Relaxed structures from a DFT study of the aqueous cleavage of the Ge-O bond of Ge(OH)3-OGeH3 (a cluster model of GeO2) by HF; 3 further explicit waters

They can include metastable forms and fragments. Learned potentials proposed many of the starting structures.

The reactants' complex (1 F, 2 Ge, 13 H and 7 O atoms, singlet), relaxed in B3LYP-D4 in a continuum of water:
23
pbc="F F F"
O -1.858 1.486 1.021
Ge -1.524 0.694 -0.511
O -2.677 1.47 -1.616
O -1.73 -1.084 -0.471
O 0.15 0.925 -1.017
Ge 1.01 0.193 -2.471
F -0.992 0.174 3.149
O 1.926 1.465 0.995
O 1.086 -0.635 2.399
O 0.436 -2.447 0.552
H -1.533 0.982 1.813
H -2.537 1.21 -2.542
H -2.614 -1.367 -0.183
H -0.055 -0.005 -3.557
H 2.063 1.247 -2.829
H 1.622 -1.128 -1.987
H -0.004 -0.224 2.811
H 2.814 1.399 0.613
H 1.306 1.342 0.235
H 1.491 0.13 1.896
H 0.894 -1.338 1.711
H -0.36 -2.02 0.156
H 1.087 -2.467 -0.167

The products' complex (1 F, 2 Ge, 13 H and 7 O atoms, singlet), relaxed in B3LYP-D4 in a continuum of water:
23
pbc="F F F"
O -0.846 -1.261 2.572
Ge -0.085 0.286 2.218
O 1.562 0.186 1.609
O -1.126 1.397 1.334
O -0.344 1.601 -1.235
Ge 1.361 2.282 -1.469
F 0.103 1.024 3.809
O -0.549 -1.087 -1.502
O 1.76 -1.775 -0.204
O -2.167 -2.157 0.422
H -1.367 -1.603 1.789
H 1.668 -0.559 0.95
H -1.012 2.109 -1.724
H 1.641 3.16 -0.243
H 2.245 1.035 -1.528
H 1.327 3.074 -2.782
H -3.053 -1.769 0.359
H -0.842 1.499 0.385
H -0.67 -1.33 -2.432
H 0.939 -1.612 -0.732
H 1.627 -2.64 0.212
H -1.657 -1.764 -0.33
H -0.514 -0.096 -1.479

An intermediate (1 F, 2 Ge, 13 H and 7 O atoms, singlet), relaxed in B3LYP-D4 in a continuum of water:
23
pbc="F F F"
O -2.226 -1.86 0.171
Ge -0.776 -1.197 -0.645
O -0.938 0.125 -1.858
O 0.872 -1.729 -0.143
O -0.744 0.145 0.757
Ge -1.606 0.109 2.409
F -0.836 -2.493 -1.974
O 1.106 1.896 0.609
O 0.353 2.549 -1.934
O 2.996 -0.063 0.351
H -2.536 -2.659 -0.286
H -0.984 -0.256 -2.75
H 1.164 -2.461 -0.71
H -0.946 1.284 3.136
H -3.089 0.328 2.105
H -1.284 -1.253 3.024
H 2.266 -0.712 0.201
H 0.002 0.859 0.698
H 0.961 2.245 -0.304
H 1.047 2.497 -2.608
H -0.11 1.677 -1.973
H 3.412 -0.337 1.182
H 1.896 1.306 0.543

An intermediate (1 F, 2 Ge, 13 H and 7 O atoms, singlet), relaxed in B3LYP-D4 in a continuum of water:
23
pbc="F F F"
O -0.943 -2.806 -0.111
Ge -0.234 -1.273 -0.739
O -1.281 -0.044 -1.567
O 1.558 -0.988 -0.651
O -0.496 -0.432 0.908
Ge -0.84 -1.235 2.509
F 0.034 -2.105 -2.417
O 0.202 1.926 0.994
O -1.287 2.607 -1.014
O 2.587 1.393 0.131
H -0.914 -3.488 -0.799
H -1.317 -0.242 -2.517
H 1.981 -1.349 -1.447
H -0.694 -0.084 3.517
H -2.273 -1.786 2.47
H 0.207 -2.336 2.734
H -0.121 0.888 0.996
H -0.333 2.336 0.234
H 1.165 1.864 0.672
H -1.318 1.66 -1.312
H -0.838 3.088 -1.726
H 2.867 1.895 -0.65
H 2.286 0.511 -0.214
